Relaxed surfaces of ZnMgO2 (I-42d)

Miller indices refer to the conventional cell with roughly a = 4.6 Å, c = 9.0 Å. A slab's termination, or an adsorbate's site, needn't be the most stable one. Unless it was free, the lattice is the bulk crystal's, which may come from another functional.

A (110) slab (8 Mg, 16 O and 8 Zn atoms), relaxed in r2SCAN:
32
Lattice="5.5938 0 0 -1.9068 5.2588 0 0 0 25.5776" pbc="T T F"
O 2.832 1.954 7.211
O -0.931 4.534 7.18
Mg 4.558 2.664 7.288
Zn 2.595 0.138 7.416
O 0.021 1.953 8.746
Mg 1.856 2.644 8.744
Zn 3.693 5.233 8.733
O 1.833 4.596 8.795
Mg 2.81 0.001 10.408
O 2.789 1.967 10.361
Zn -0.934 2.618 10.377
O -0.947 4.597 10.386
O -0.003 1.954 11.989
Zn 1.86 2.625 11.974
O 1.851 4.604 11.99
Mg -1.887 5.246 11.985
O 2.804 1.974 13.588
Mg -0.934 2.617 13.593
O -0.957 4.583 13.588
Zn 0.906 5.255 13.604
O 0.006 1.967 15.191
Mg 1.857 2.63 15.17
O 1.836 4.597 15.217
Zn -1.887 5.248 15.201
Mg 2.809 0.015 16.834
O 2.787 1.967 16.782
Zn 4.647 2.604 16.845
O -0.932 4.583 16.831
Zn 1.642 2.768 18.161
Mg 5.511 0.035 18.29
O 0.023 1.905 18.397
O 1.878 4.583 18.367

A (102) slab (14 Mg, 28 O and 14 Zn atoms), relaxed in r2SCAN:
56
Lattice="4.5414 0 0 0 12.9001 0 0 0 24.0129" pbc="T T F"
O 3.452 1.637 7.163
O 3.485 4.838 7.156
O 3.474 8.049 7.238
O 3.469 11.294 7.225
Mg 4.434 3.227 7.279
Mg 4.43 6.447 7.314
Zn 4.324 0.023 7.4
Zn 4.333 9.672 7.43
Zn 2.288 1.633 8.738
Zn 2.319 4.843 8.719
O 1.153 0.021 8.796
O 1.152 3.242 8.752
O 1.173 6.455 8.765
Mg 2.28 8.066 8.773
O 1.177 9.683 8.809
Mg 2.253 11.307 8.753
Mg 0.013 0.029 10.41
O 3.437 1.645 10.385
Mg 0.028 3.254 10.381
O 3.429 4.854 10.388
Zn 0.021 6.474 10.399
O 3.41 8.084 10.404
Zn 0.006 9.704 10.426
O 3.411 11.327 10.377
O 1.144 0.041 12.006
Zn 2.295 1.655 12
O 1.156 3.275 11.984
Mg 2.294 4.879 11.992
O 1.171 6.491 12.006
Mg 2.294 8.103 12.021
O 1.156 9.707 12.029
Zn 2.295 11.328 12.013
Mg 0.013 0.053 13.603
O 3.411 1.655 13.635
Zn 0.006 3.278 13.587
O 3.41 4.898 13.609
Zn 0.021 6.509 13.613
O 3.429 8.129 13.625
Mg 0.028 9.729 13.631
O 3.437 11.337 13.628
O 1.153 0.061 15.217
O 1.177 3.299 15.204
Mg 2.28 4.916 15.24
O 1.173 6.528 15.248
Mg 2.253 1.676 15.26
Zn 2.319 8.139 15.294
O 1.152 9.741 15.261
Zn 2.288 11.35 15.275
Zn 4.324 0.059 16.612
Zn 4.333 3.311 16.583
Mg 4.43 6.535 16.699
Mg 4.434 9.755 16.734
O 3.469 1.688 16.788
O 3.474 4.933 16.775
O 3.452 11.345 16.85
O 3.485 8.145 16.857

A (112) slab (8 Mg, 16 O and 8 Zn atoms), relaxed in r2SCAN with the first 12 atoms held:
32
Lattice="5.5938 0 0 0 6.4226 0 0 0 24.8376" pbc="T T F"
Mg 3.75 0 10.454
Mg 0.953 1.606 10.454
Zn 3.75 3.211 10.454
Zn 0.953 4.817 10.454
O 0.974 1.615 12.419
O 3.761 3.22 12.434
O 0.964 4.808 12.434
O 3.771 6.414 12.419
Zn 1.907 0 13.084
Zn 4.704 1.606 13.084
Mg 1.907 3.211 13.084
Mg 4.704 4.817 13.084
O 1.906 0.015 7.256
O 1.902 3.249 7.267
O 4.672 4.833 7.252
Mg 2.857 4.835 7.74
Mg 0.118 3.393 7.806
Zn 2.453 1.636 7.903
Zn 0.198 6.133 7.873
O 0.01 3.173 9.75
O 0.006 0.029 9.812
O 2.824 1.595 9.828
O 2.809 4.827 9.799
O 1.616 0.012 15.046
O 4.681 1.639 15.027
O 4.722 4.684 14.987
O 2.031 3.192 15.257
Zn 0.14 3.158 15.362
Mg 2.874 1.365 15.818
Zn 2.861 4.965 15.833
Mg 5.34 6.357 15.798
O 3.682 6.344 16.888

A (103) slab (20 Mg, 40 O and 20 Zn atoms), relaxed in r2SCAN with the first 30 atoms held:
80
Lattice="8.5171 0 0 2.4216 8.7541 0 0 0 26.9899" pbc="T T F"
O 8.593 1.17 11.278
O 9.804 5.547 11.278
Zn 2.505 4.019 11.594
Zn 3.715 8.396 11.594
O 3.131 0.312 11.904
O 4.341 4.689 11.904
Mg 5.552 3.176 12.228
Mg 6.763 7.553 12.228
O 7.376 3.837 12.545
O 8.586 8.214 12.545
Mg 8.6 2.333 12.861
Mg 9.811 6.71 12.861
O 1.899 3.009 13.185
O 3.11 7.386 13.185
Zn 3.131 1.49 13.495
Zn 4.342 5.867 13.495
O 4.961 2.175 13.812
O 6.172 6.552 13.812
Zn 6.179 0.647 14.128
Zn 7.389 5.024 14.128
O 8.015 1.317 14.438
O 9.226 5.694 14.438
Mg 1.92 4.181 14.762
Mg 3.131 8.558 14.762
O 2.532 0.464 15.079
O 3.743 4.841 15.079
Mg 4.968 3.338 15.395
Mg 6.179 7.715 15.395
O 6.784 4.013 15.719
O 7.995 8.39 15.719
Mg 4.686 0.078 7.221
O 5.971 1.456 7.423
O 7.639 6.957 7.381
Mg 8.366 5.204 7.851
Mg 7.378 0.314 7.96
O 0.619 0.94 8.149
O 1.718 5.368 8.154
Zn 3.022 4.136 8.615
O 4.849 4.398 8.75
O 3.644 0.112 8.837
Zn 6.013 2.879 8.786
Zn 4.229 8.439 8.781
O 7.852 3.772 9.17
Zn 7.386 7.385 9.282
O 9.234 8.056 9.511
Mg 9.098 2.263 9.599
Mg 1.89 6.529 9.708
O 2.419 2.837 9.993
O 3.728 7.116 10.049
Mg 3.717 1.401 10.327
Mg 4.974 5.6 10.265
O 5.541 2.025 10.627
O 6.748 6.312 10.706
Zn 7.994 4.78 10.919
Zn 6.755 0.548 11.021
Zn 8.042 2.535 15.974
Zn 9.189 6.819 16.059
O 2.523 7.475 16.259
O 1.319 3.218 16.4
Zn 2.515 1.693 16.685
Zn 3.714 5.971 16.714
O 4.362 2.304 16.975
O 5.59 6.666 16.963
Mg 5.599 0.829 17.308
Mg 6.879 5.235 17.355
O 7.434 1.434 17.48
Mg 2.563 8.664 17.732
O 8.717 5.89 17.802
O 1.951 0.534 18.239
Mg 1.348 4.243 18.179
O 3.111 4.969 18.245
Zn 4.463 3.732 18.326
Zn 5.779 8.015 18.318
O 6.209 4.117 18.804
O 7.48 8.498 18.848
Zn 7.463 2.786 18.909
Zn 9.024 7.409 19.08
O 9.206 2.925 19.548
O 10.576 8.357 19.588
Mg 0.926 1.061 19.83
